Relaxed structures from a DFT study of N on O's site in amorphous Ga-Zn oxide (Ga:Zn = 2:1)

They can include metastable forms and reference structures, such as a clean host or a free molecule. Learned potentials proposed many of the starting structures, and made any amorphous part.

A periodic cell (Ga48NO95Zn24, charge -1), relaxed in r2SCAN:
168
Lattice="12.6909 0 0 0 12.6909 0 0 0 12.6909" pbc="T T T"
Ga 10.468 2.023 0.072
O 3.751 2.306 0.065
Ga 10.411 11.566 0.108
O 11.564 0.454 0.206
O 3.286 6.225 0.289
O 5.386 9.246 0.32
O 8.213 9.876 0.294
Ga 7.676 0.721 0.485
Ga 5.414 3 0.462
Zn 1.12 10.577 0.495
Ga 7.42 5.5 0.595
O 7.289 7.317 0.585
Ga 2.081 2.678 0.7
Ga 8.914 8.204 0.656
O 1.19 4.293 0.905
O 8.899 1.942 1.049
O 2.599 9.184 1.008
O 3.798 12.013 1.025
Ga 4.139 10.237 1.21
O 12.327 8.924 1.331
O 11.51 5.834 1.529
O 11.332 2.732 1.584
O 1.516 1.296 1.791
O 10.074 10.819 1.78
Ga 12.315 4.21 1.893
Ga 0.203 7.213 1.872
Zn 5.913 8.11 1.923
O 7.163 12.274 1.862
Ga 3.22 5.723 2.029
Ga 8.159 10.673 2.095
O 0.534 11.492 2.239
O 6.04 3.073 2.267
O 8.015 5.37 2.325
O 9.64 8.113 2.332
Ga 2.874 0.169 2.414
Ga 12.526 0.532 2.393
O 3.32 3.953 2.48
O 1.805 6.746 2.681
Ga 11.093 9.241 2.671
Zn 9.728 2.056 2.802
O 4.606 6.871 2.771
O 7.11 9.31 2.877
O 10.748 0.464 3.038
O 4.312 1.146 3.009
Zn 2.963 8.391 2.962
O 4.362 9.803 2.999
Zn 5.921 0.087 3.212
Ga 7.274 4.017 3.268
Ga 4.495 2.933 3.398
Zn 8.991 6.676 3.526
O 12.001 7.599 3.65
O 12.67 4.211 3.653
O 2.533 11.91 3.946
O 8.487 2.835 4.01
Ga 0.926 10.832 3.993
O 8.607 11.025 4.001
O 11.553 10.357 4.125
Ga 10.285 11.761 4.13
O 0.38 1.048 4.188
O 1.621 9.124 4.182
O 9.982 5.313 4.454
Zn 5.185 6.223 4.466
Zn 11.769 5.771 4.558
Ga 7.753 9.463 4.601
Zn 4.054 10.875 4.627
Ga 12.63 2.723 4.678
O 6.617 4.929 4.724
O 8.461 7.841 5.038
Ga 0.551 7.938 5.05
O 5.559 12.278 5.041
O 5.068 2.888 5.103
Ga 9.434 3.822 5.289
O 10.905 2.672 5.451
O 3.537 5.433 5.484
Zn 1.614 0.375 5.622
O 0.643 6.188 5.633
O 1.168 3.179 5.934
O 0.821 11.228 5.867
O 10.447 12.302 5.913
Ga 1.883 4.891 5.97
Zn 4.807 1.261 6.068
O 5.367 7.254 6.12
O 6.668 9.86 6.063
Ga 6.438 3.741 6.226
O 3.693 9.857 6.212
Zn 11.753 10.367 6.33
Ga 10.894 1.248 6.619
O 9.708 9.743 6.64
Ga 6.399 11.636 6.58
O 3.141 0.693 6.655
O 8.366 4.074 6.738
Ga 9.159 7.997 6.745
O 12.637 8.648 6.655
Ga 5.167 8.951 6.721
Ga 4.351 6.007 7.048
O 7.992 12.379 7.036
O 6.466 2.048 7.076
O 10.488 6.742 7.096
O 12.653 1.137 7.209
Zn 2.015 10.266 7.175
Ga 9.508 11.377 7.48
O 5.568 4.726 7.58
Ga 0.921 2.894 7.849
O 2.021 4.519 7.803
Zn 9.048 5.459 7.869
Ga 7.875 1.353 7.985
O 9.735 1.528 8.028
Ga 11.89 7.634 8.015
O 5.269 11.669 7.984
O 8.073 7.26 8.126
O 11.454 11.268 8.132
O 3.313 6.834 8.297
Zn 3.112 0.523 8.552
O 11.991 3.466 8.568
O 5.327 8.695 8.579
Ga 0.06 12.54 8.55
O 1.688 11.758 8.731
O 1.958 9.213 8.793
O 1.932 1.973 9.048
Ga 1.932 5.866 9.035
O 0.207 6.472 9.014
Ga 6.639 7.573 9.257
Ga 3.567 8.515 9.35
O 9.088 11.06 9.285
Ga 5.9 4.382 9.385
O 10.953 8.444 9.403
Zn 10.976 2.11 9.492
Zn 11.696 5.042 9.571
O 7.34 0.809 9.663
O 7.536 3.611 9.664
O 9.732 5.487 9.718
Ga 5.057 11.378 9.746
Zn 10.854 10.343 9.774
O 12.004 0.572 10.072
O 5.868 6.102 10.065
Zn 9.406 7.553 10.12
O 4.282 0.339 10.243
O 4.699 3.274 10.187
Ga 1.894 10.561 10.289
Zn 5.773 1.673 10.431
Zn 2.736 3.005 10.437
O 3.789 10.225 10.357
Ga 8.066 12.007 10.409
O 2.086 4.908 10.626
O 7.6 8.358 10.621
Ga 8.906 4.101 10.707
O 3.476 7.529 10.879
O 6.52 11.064 10.879
O 10.051 2.679 11.107
O 11.883 4.939 11.537
O 1.15 9.224 11.45
Ga 0.406 0.596 11.561
Zn 4.614 6.044 11.601
O 11.172 10.43 11.644
N 1.605 11.886 11.739
O 1.225 2.247 11.783
Ga 6.78 9.488 11.853
Zn 3.317 0.167 11.959
Ga 0.969 5.265 12.014
Zn 12.029 8.671 11.959
O 10.201 7.561 12.121
O 8.862 12.435 12.061
O 6.362 1.633 12.342
Ga 2.365 7.935 12.286
O 8.973 4.966 12.372
O 5.905 4.713 12.639
Ga 10.653 5.808 12.56
O 0.724 6.984 12.647

A periodic cell (Ga48NO95Zn24, charge -1), relaxed in HSE06:
168
Lattice="12.6909 0 0 0 12.6909 0 0 0 12.6909" pbc="T T T"
Ga 10.463 2.017 0.056
O 3.751 2.339 0.089
Ga 10.394 11.567 0.093
O 11.537 0.448 0.156
O 3.296 6.23 0.3
O 5.397 9.262 0.324
O 8.214 9.872 0.299
Ga 7.669 0.716 0.481
Ga 5.415 3.01 0.475
Zn 1.121 10.561 0.5
Ga 7.431 5.503 0.604
O 7.298 7.316 0.596
Ga 2.059 2.638 0.663
Ga 8.917 8.206 0.663
O 1.192 4.257 0.887
O 8.904 1.918 1.036
O 2.606 9.186 1.004
O 3.779 12.009 1.016
Ga 4.141 10.239 1.208
O 12.328 8.925 1.325
O 11.532 5.827 1.526
O 11.317 2.746 1.552
O 1.516 1.284 1.796
O 10.072 10.829 1.771
Ga 12.324 4.196 1.876
Ga 0.211 7.218 1.865
Zn 5.92 8.122 1.926
O 7.168 12.278 1.865
Ga 3.235 5.74 2.041
Ga 8.162 10.679 2.094
O 6.042 3.083 2.274
O 8.013 5.372 2.332
O 9.648 8.121 2.333
O 0.539 11.479 2.26
Ga 2.894 0.176 2.416
Ga 12.561 0.513 2.449
O 3.336 4.001 2.547
O 1.808 6.755 2.672
Ga 11.097 9.248 2.663
Zn 9.744 2.058 2.778
O 4.607 6.897 2.789
O 7.119 9.321 2.88
O 10.777 0.469 3.046
O 4.323 1.155 3.006
Zn 2.972 8.397 2.967
O 4.362 9.823 2.993
Zn 5.941 0.11 3.226
Ga 7.277 4.019 3.273
Ga 4.501 2.943 3.406
Zn 8.994 6.681 3.535
O 12.655 4.187 3.636
O 12.011 7.606 3.637
O 2.54 11.916 3.943
O 8.509 2.848 3.991
Ga 0.947 10.82 4.003
O 8.617 11.028 3.996
O 11.55 10.357 4.12
Ga 10.291 11.761 4.125
O 0.403 1.063 4.207
O 1.628 9.116 4.196
O 9.987 5.325 4.471
Zn 11.783 5.766 4.507
Zn 5.169 6.217 4.484
Ga 7.761 9.472 4.598
Zn 4.066 10.883 4.629
Ga 12.628 2.729 4.694
O 6.608 4.922 4.723
Ga 0.545 7.934 5.047
O 8.455 7.851 5.041
O 5.572 12.28 5.045
O 5.082 2.882 5.104
Ga 9.437 3.828 5.284
O 10.904 2.672 5.453
O 3.537 5.429 5.516
Zn 1.63 0.367 5.626
O 0.646 6.184 5.605
O 1.16 3.192 5.943
O 0.826 11.221 5.865
O 10.441 12.305 5.904
Ga 1.88 4.898 5.979
Zn 4.817 1.265 6.076
O 5.351 7.254 6.136
O 6.666 9.858 6.053
Ga 6.44 3.743 6.23
O 3.709 9.861 6.213
Zn 11.75 10.357 6.323
Ga 10.886 1.246 6.614
O 12.62 8.634 6.647
O 9.694 9.742 6.64
Ga 6.404 11.627 6.578
O 3.154 0.685 6.66
O 8.366 4.08 6.725
Ga 9.142 8 6.748
Ga 5.174 8.95 6.729
O 7.992 12.375 7.03
O 6.475 2.052 7.078
Ga 4.351 6.007 7.07
O 10.465 6.752 7.111
O 12.641 1.138 7.207
Zn 2.037 10.269 7.176
Ga 9.506 11.377 7.469
O 5.571 4.725 7.587
Ga 0.904 2.904 7.85
O 1.994 4.532 7.807
Zn 9.033 5.465 7.873
Ga 7.871 1.34 7.981
O 9.726 1.524 8.015
Ga 11.87 7.634 8.013
O 5.29 11.651 7.987
O 8.053 7.263 8.12
O 11.445 11.264 8.117
O 3.312 6.823 8.32
Ga 0.051 12.53 8.53
Zn 3.09 0.525 8.556
O 11.982 3.465 8.574
O 5.323 8.688 8.583
O 1.675 11.752 8.733
O 1.973 9.212 8.79
O 1.937 1.994 9.028
Ga 1.914 5.872 9.036
O 0.193 6.476 9.003
Ga 6.637 7.574 9.264
O 9.083 11.08 9.273
Ga 5.905 4.385 9.39
O 10.942 8.445 9.4
Ga 3.57 8.509 9.362
Zn 10.963 2.1 9.483
Zn 11.692 5.042 9.577
O 7.332 0.812 9.658
O 7.538 3.63 9.68
O 9.727 5.491 9.723
Ga 5.055 11.371 9.741
Zn 10.831 10.34 9.764
O 12.003 0.565 10.045
O 5.865 6.103 10.061
Zn 9.408 7.544 10.133
O 4.277 0.327 10.243
O 4.703 3.276 10.182
Ga 1.888 10.541 10.286
Zn 5.764 1.669 10.448
Zn 2.74 3.023 10.414
O 3.784 10.23 10.353
Ga 8.054 12.01 10.397
O 2.072 4.917 10.625
O 7.596 8.352 10.629
Ga 8.909 4.109 10.715
O 3.494 7.542 10.898
O 6.52 11.053 10.864
O 10.053 2.69 11.1
O 1.153 9.201 11.442
Ga 0.377 0.563 11.547
O 11.887 4.951 11.542
Zn 4.625 6.05 11.613
O 11.152 10.427 11.636
N 1.575 11.857 11.731
O 1.234 2.193 11.758
Zn 3.292 0.115 11.936
Ga 6.788 9.493 11.855
Ga 0.971 5.265 12.022
Zn 12.026 8.681 11.957
O 10.201 7.556 12.135
O 8.837 12.423 12.053
Ga 2.371 7.929 12.293
O 6.356 1.639 12.356
O 8.98 4.972 12.38
O 5.92 4.716 12.65
Ga 10.659 5.808 12.569
O 0.737 6.978 12.656
